Relaxed structures from a DFT study of a free-standing 0.45 nm thick (110) film of WSi2 (I4/mmm); 2 atomic layers

They can include metastable forms, forms that only their symmetry keeps from distorting, and reference structures, such as a clean host or a free molecule. Many lattices were held, and may come from another functional.

A film (4 Si and 2 W atoms), relaxed in PBEsol:
6
Lattice="4.5148 0 0 2.227 3.9273 0 0 0 17.3" pbc="T T F"
Si 1.107 0.645 7.435
Si 5.635 3.283 7.435
W 3.371 1.964 7.683
W 0 0 9.617
Si 2.264 1.319 9.865
Si 4.477 2.608 9.865

A film (4 Si and 2 W atoms), relaxed in r2SCAN:
6
Lattice="4.5148 0 0 2.227 3.9273 0 0 0 17.3" pbc="T T F"
Si 1.093 0.637 7.429
Si 5.649 3.29 7.429
W 3.371 1.964 7.676
W 0 0 9.624
Si 2.278 1.327 9.871
Si 4.464 2.601 9.871
